Relaxed structures: P-1 Bi4O7(100) on P-3m1 MgBr2(0001)

2 cells of Bi4O7(100) on 8 of MgBr2(0001), with [001] along [11-20]; the film is strained by +0.3% and −2.4% in the plane and +1.2% along its normal. The learned potential PET-MAD placed the film on the substrate, for up to three pairs of terminations. DFT then relaxed up to 6 Å on each side of the interface, with the rest of the substrate held and the rest of the film rigid, and the same atoms of each slab alone.

The interface (64 Bi, 48 Br, 24 Mg and 112 O atoms), relaxed in r2SCAN+rVV10:
248
Lattice="-7.6472 0 0 3.8236 -13.2454 0 0 0 60.48" pbc="T T F"
Br -1.91 -12.14 7.775
Br 1.914 -12.14 7.775
Br -3.822 -8.829 7.775
Br 0.002 -8.829 7.775
Br -5.733 -5.518 7.775
Br -1.91 -5.518 7.775
Br -3.822 -2.206 7.775
Br 0.002 -2.206 7.775
Mg -3.823 -13.243 9.278
Mg 0 -13.243 9.278
Mg -1.912 -9.932 9.278
Mg 1.912 -9.932 9.278
Mg -3.823 -6.62 9.278
Mg 0 -6.62 9.278
Mg -5.735 -3.309 9.278
Mg -1.912 -3.309 9.278
Br -3.821 -11.037 10.773
Br 0.002 -11.037 10.773
Br -1.909 -7.725 10.773
Br 1.914 -7.725 10.773
Br -3.821 -4.414 10.773
Br 0.002 -4.414 10.773
Br -5.733 -1.103 10.773
Br -1.909 -1.103 10.773
Br -1.912 -12.142 14.033
Br 1.912 -12.142 14.033
Br -3.824 -8.83 14.033
Br 0 -8.83 14.033
Br -5.735 -5.519 14.033
Br -1.912 -5.519 14.033
Br -3.824 -2.208 14.033
Br 0 -2.208 14.033
Mg -1.912 -9.934 15.53
Mg 1.912 -9.934 15.53
Mg -3.824 -6.623 15.53
Mg 0 -6.623 15.53
Mg -5.735 -3.311 15.53
Mg -1.912 -3.311 15.53
Mg -3.824 0 15.53
Mg 0 0 15.53
Br -3.824 -11.038 17.027
Br 0 -11.038 17.027
Br -1.912 -7.726 17.027
Br 1.912 -7.726 17.027
Br -3.824 -4.415 17.027
Br 0 -4.415 17.027
Br -5.735 -1.104 17.027
Br -1.912 -1.104 17.027
Br -3.846 -8.646 20.245
Br -0.013 -8.641 20.236
Br -1.947 -12.011 20.261
Br 1.912 -12.005 20.259
Br -5.749 -5.35 20.313
Br -1.934 -5.338 20.325
Br -3.837 -2.069 20.326
Br -0.025 -2.062 20.34
Mg -1.948 -9.769 21.702
Mg 1.912 -9.76 21.716
Mg -3.849 -13.083 21.814
Mg -0.013 -13.088 21.761
Mg -3.843 -6.452 21.812
Mg -0.017 -6.465 21.793
Mg -5.755 -3.145 21.832
Mg -1.93 -3.146 21.872
Br -0.018 -10.828 23.15
Br -3.843 -10.854 23.27
Br -1.929 -7.603 23.265
Br 1.893 -7.582 23.296
Br -3.855 -4.254 23.343
Br -0.002 -4.265 23.331
Br -5.748 -0.916 23.324
Br -1.943 -0.913 23.335
Bi -0.068 -12.145 26.307
Bi -1.914 -5.373 26.318
O -1.69 -3.294 26.376
O -0.258 -10.063 26.455
O -3.952 -1.272 26.748
O -2.163 -7.711 27.001
O -3.63 -5.341 27.531
O -1.661 -12.505 27.695
O 1.461 -12.252 27.712
Bi -0.161 -8.481 27.748
O -0.397 -5.638 27.729
Bi -1.964 -1.807 27.757
Bi -5.482 -1.787 28.038
Bi -3.658 -8.56 28.125
O -3.914 -10.97 28.893
O -1.788 -9.432 28.972
O -5.84 -4.226 28.974
O -3.68 -2.667 28.973
O 1.229 -9.518 29.251
O -0.762 -2.906 29.327
Bi -2.038 -11.582 29.523
Bi -3.934 -4.859 29.475
Bi 1.816 -11.476 29.596
Bi -0.089 -4.846 29.601
O -4.222 -7.061 29.806
O -6.117 -0.445 29.998
O -0.13 -12.01 30.28
O 0.255 -6.832 30.297
O -2.055 -5.405 30.26
O -1.618 -0.18 30.301
Bi 1.828 -8 31.258
Bi -0.091 -1.396 31.284
O -2.304 -10.803 31.421
Bi -1.912 -7.7 31.354
O -4.208 -4.177 31.413
Bi -3.845 -1.101 31.36
O 2.181 -10.768 31.532
O 0.257 -4.217 31.562
Bi -0.112 -10.795 32.721
O -3.596 -8.597 32.72
O -0.248 -8.361 32.68
Bi -2.023 -4.172 32.721
O -5.508 -1.974 32.72
O -2.16 -1.738 32.68
O -0.301 -13.018 33.014
Bi -3.789 -10.823 33.015
O -2.212 -6.395 33.014
Bi -5.7 -4.2 33.015
O -5.564 -6.634 33.057
O -7.476 -0.011 33.057
O -1.667 -10.969 34.311
O 1.484 -10.742 34.269
O -3.579 -4.346 34.311
O -0.428 -4.12 34.269
Bi -3.789 -7.247 34.4
Bi 0.004 -7.038 34.419
Bi -5.7 -0.625 34.4
Bi -1.908 -0.416 34.419
O -3.894 -9.625 35.426
O -1.612 -8.116 35.44
O -5.805 -3.003 35.426
O -3.523 -1.493 35.44
O 1.51 -8.06 35.575
O -0.402 -1.437 35.575
Bi -1.998 -10.045 36.182
Bi 1.824 -10.045 36.182
Bi -3.91 -3.423 36.182
Bi -0.088 -3.423 36.182
O 2.141 -12.032 36.788
O 0.229 -5.409 36.788
O -2.388 -11.975 36.918
O -0.103 -10.465 36.943
O -4.3 -5.352 36.918
O -2.015 -3.843 36.943
Bi 3.65 -13.048 37.946
Bi 1.738 -6.425 37.946
Bi -0.2 -12.846 37.964
Bi -2.111 -6.223 37.964
O 2.162 -9.356 38.1
O -2.329 -9.121 38.053
O 0.25 -2.733 38.1
O -4.241 -2.498 38.053
Bi -0.208 -9.267 39.349
O -3.692 -7.069 39.348
O -0.344 -6.833 39.308
Bi -2.119 -2.645 39.349
O -5.604 -0.447 39.348
O -2.256 -0.21 39.308
O -0.397 -11.49 39.642
Bi -3.885 -9.295 39.643
O -2.309 -4.868 39.642
Bi -5.797 -2.672 39.643
O -3.748 -11.729 39.685
O -5.66 -5.106 39.685
O -1.763 -9.441 40.939
O 1.388 -9.215 40.897
O -3.675 -2.818 40.939
O -0.524 -2.592 40.897
Bi -1.973 -12.343 41.028
Bi 1.82 -12.133 41.047
Bi -3.885 -5.72 41.028
Bi -0.092 -5.511 41.047
O 0.204 -13.211 42.068
O -3.99 -8.098 42.054
O -1.708 -6.588 42.068
O -5.902 -1.475 42.054
O 3.325 -13.155 42.204
O 1.414 -6.532 42.204
Bi -2.094 -8.518 42.81
Bi 1.728 -8.518 42.81
Bi -4.006 -1.895 42.81
Bi -0.184 -1.895 42.81
O 2.045 -10.504 43.416
O 0.133 -3.882 43.416
O -2.484 -10.447 43.546
O -4.396 -3.825 43.546
O -0.199 -8.938 43.571
O -2.111 -2.315 43.571
Bi -4.093 -11.52 44.574
Bi -0.296 -11.318 44.592
Bi -6.005 -4.898 44.574
Bi -2.208 -4.695 44.592
O 2.066 -7.828 44.728
O -2.425 -7.593 44.681
O 0.154 -1.206 44.728
O -4.337 -0.97 44.681
O 1.471 -11.928 45.936
O -0.44 -5.305 45.936
O -1.876 -12.165 45.976
Bi -0.304 -7.74 45.977
O -3.788 -5.542 45.976
Bi -2.216 -1.117 45.977
O -3.845 -10.201 46.314
O -0.493 -9.963 46.27
Bi -3.981 -7.768 46.271
O -5.756 -3.579 46.314
O -2.405 -3.34 46.27
Bi -5.893 -1.145 46.271
O 1.401 -7.76 47.427
O -0.511 -1.137 47.427
Bi -2.162 -10.852 47.635
O -1.8 -7.75 47.577
Bi -4.074 -4.23 47.635
O -3.712 -1.128 47.577
Bi 1.736 -10.57 47.732
Bi -0.176 -3.947 47.732
O -2.041 -13.171 48.711
O 3.275 -11.764 48.707
O -3.953 -6.548 48.711
O 1.363 -5.141 48.707
O 0.106 -11.487 49.134
O -1.806 -4.864 49.134
Bi 1.749 -7.107 49.394
Bi -0.163 -0.484 49.394
Bi -2.068 -7.031 49.512
Bi -3.979 -0.408 49.512
O 2.375 -9.063 49.704
O 0.463 -2.44 49.704
O -2.324 -9.193 50.041
O -0.163 -7.702 50.045
O -4.236 -2.57 50.041
O -2.075 -1.079 50.045
Bi -0.464 -10.034 50.917
Bi -2.376 -3.411 50.917
O -3.641 -12.928 51.272
Bi -3.968 -10.127 51.26
O -5.552 -6.305 51.272
Bi -5.88 -3.505 51.26
O -0.45 -13.002 51.432
O -2.362 -6.38 51.432
O -1.981 -10.771 52.124
O -3.893 -4.148 52.124
O -4.122 -8.608 52.627
O -6.033 -1.985 52.627
Bi -2.134 -13.146 52.704
Bi -4.046 -6.523 52.704

The strained slab of P-1 Bi4O7(100) alone (64 Bi and 112 O atoms), relaxed in r2SCAN+rVV10:
176
Lattice="-7.6472 0 0 3.8236 -13.2454 0 0 0 40.32" pbc="T T F"
Bi -0.069 -12.091 6.954
Bi -1.924 -5.352 6.985
O -0.243 -10.02 7.123
O -1.707 -3.284 7.078
O -3.948 -1.209 7.436
O -2.167 -7.688 7.679
O -3.635 -5.335 8.204
O -1.66 -12.455 8.347
O 1.452 -12.214 8.366
Bi -0.167 -8.451 8.436
O -0.411 -5.62 8.399
Bi -1.97 -1.78 8.441
Bi -5.482 -1.752 8.708
Bi -3.663 -8.537 8.804
O -3.921 -10.952 9.566
O -1.794 -9.411 9.648
O -5.847 -4.21 9.643
O -3.686 -2.648 9.64
O 1.22 -9.5 9.929
O -0.768 -2.884 10.008
Bi -3.941 -4.84 10.146
Bi -2.04 -11.561 10.19
Bi 1.807 -11.459 10.264
Bi -0.097 -4.826 10.275
O -4.228 -7.041 10.484
O -6.12 -0.429 10.648
O -0.135 -11.996 10.949
O -2.062 -5.387 10.933
O 0.251 -6.811 10.972
O -1.623 -0.168 10.956
Bi 1.82 -7.98 11.937
Bi -1.921 -7.686 12.034
Bi -0.098 -1.378 11.956
Bi -3.853 -1.089 12.041
O -2.312 -10.792 12.092
O -4.215 -4.154 12.084
O 2.176 -10.758 12.203
O 0.252 -4.191 12.235
Bi -0.118 -10.779 13.397
O -3.602 -8.582 13.396
O -0.254 -8.345 13.356
Bi -2.03 -4.157 13.397
O -5.514 -1.959 13.396
O -2.166 -1.722 13.356
O -3.659 -13.241 13.734
O -0.307 -13.002 13.691
Bi -3.795 -10.807 13.692
O -5.57 -6.618 13.734
O -2.219 -6.38 13.691
Bi -5.707 -4.184 13.692
O 1.478 -10.727 14.945
O -0.434 -4.104 14.945
O -1.673 -10.953 14.987
O -3.585 -4.33 14.987
Bi -3.795 -7.232 15.076
Bi -0.002 -7.023 15.095
Bi -5.707 -0.609 15.076
Bi -1.914 -0.4 15.095
O -3.9 -9.61 16.102
O -1.618 -8.101 16.116
O -5.812 -2.987 16.102
O -3.53 -1.478 16.116
O 1.503 -8.044 16.252
O -0.408 -1.422 16.252
Bi -2.004 -10.03 16.858
Bi 1.818 -10.03 16.859
Bi -3.916 -3.407 16.858
Bi -0.094 -3.407 16.859
O 2.135 -12.017 17.464
O 0.223 -5.394 17.464
O -2.394 -11.959 17.594
O -0.109 -10.45 17.619
O -4.306 -5.337 17.594
O -2.021 -3.827 17.619
Bi 3.644 -13.032 18.622
Bi -0.206 -12.83 18.641
Bi 1.732 -6.41 18.622
Bi -2.118 -6.207 18.641
O -2.336 -9.105 18.73
O -4.247 -2.482 18.73
O 2.156 -9.34 18.776
O 0.244 -2.718 18.776
Bi -0.214 -9.252 20.025
O -3.698 -7.054 20.025
O -0.351 -6.817 19.984
Bi -2.126 -2.629 20.025
O -5.61 -0.431 20.025
O -2.262 -0.195 19.984
O -0.403 -11.475 20.319
Bi -3.891 -9.28 20.32
O -2.315 -4.852 20.319
Bi -5.803 -2.657 20.32
O -3.755 -11.713 20.362
O -5.666 -5.091 20.362
O -1.769 -9.425 21.615
O 1.382 -9.199 21.573
O -3.681 -2.803 21.615
O -0.53 -2.577 21.573
Bi -1.979 -12.327 21.704
Bi 1.814 -12.118 21.723
Bi -3.891 -5.704 21.704
Bi -0.098 -5.495 21.723
O 0.198 -13.196 22.744
O -3.996 -8.082 22.73
O -1.714 -6.573 22.744
O -5.908 -1.46 22.73
O 3.319 -13.14 22.88
O 1.407 -6.517 22.88
Bi -2.1 -8.502 23.486
Bi 1.722 -8.502 23.487
Bi -4.012 -1.88 23.486
Bi -0.19 -1.88 23.487
O 2.039 -10.489 24.092
O 0.127 -3.866 24.092
O -2.49 -10.432 24.223
O -0.206 -8.922 24.247
O -4.402 -3.809 24.223
O -2.117 -2.3 24.247
Bi -4.1 -11.505 25.25
Bi -0.302 -11.303 25.269
Bi -6.011 -4.882 25.25
Bi -2.214 -4.68 25.269
O 2.059 -7.813 25.404
O -2.432 -7.578 25.358
O 0.148 -1.19 25.404
O -4.343 -0.955 25.358
O 1.465 -11.913 26.612
O -0.447 -5.29 26.612
O -1.883 -12.149 26.653
Bi -0.31 -7.724 26.653
O -3.794 -5.527 26.653
Bi -2.222 -1.102 26.653
O -0.499 -9.947 26.947
Bi -3.987 -7.752 26.948
O -2.411 -3.325 26.947
Bi -5.899 -1.129 26.948
O -3.851 -10.186 26.99
O -5.763 -3.563 26.99
O 1.395 -7.745 28.103
O -0.517 -1.122 28.103
Bi -2.169 -10.837 28.311
O -1.806 -7.735 28.254
Bi -4.08 -4.214 28.311
O -3.718 -1.112 28.254
Bi 1.729 -10.554 28.409
Bi -0.183 -3.932 28.409
O -2.047 -13.155 29.388
O 3.269 -11.748 29.384
O -3.959 -6.533 29.388
O 1.357 -5.126 29.384
O 0.099 -11.471 29.81
O -1.812 -4.848 29.81
Bi 1.742 -7.091 30.07
Bi -0.169 -0.468 30.07
Bi -2.074 -7.016 30.189
Bi -3.986 -0.393 30.189
O 2.369 -9.047 30.38
O 0.457 -2.424 30.38
O -2.33 -9.178 30.717
O -0.169 -7.686 30.721
O -4.242 -2.555 30.717
O -2.081 -1.063 30.721
Bi -0.47 -10.018 31.593
Bi -2.382 -3.396 31.593
O -3.647 -12.912 31.949
Bi -3.975 -10.112 31.936
O -5.559 -6.289 31.949
Bi -5.886 -3.489 31.936
O -0.456 -12.987 32.108
O -2.368 -6.364 32.108
O -1.988 -10.755 32.8
O -3.899 -4.132 32.8
O -4.128 -8.593 33.303
O -6.04 -1.97 33.303
Bi -2.14 -13.13 33.38
Bi -4.052 -6.507 33.38
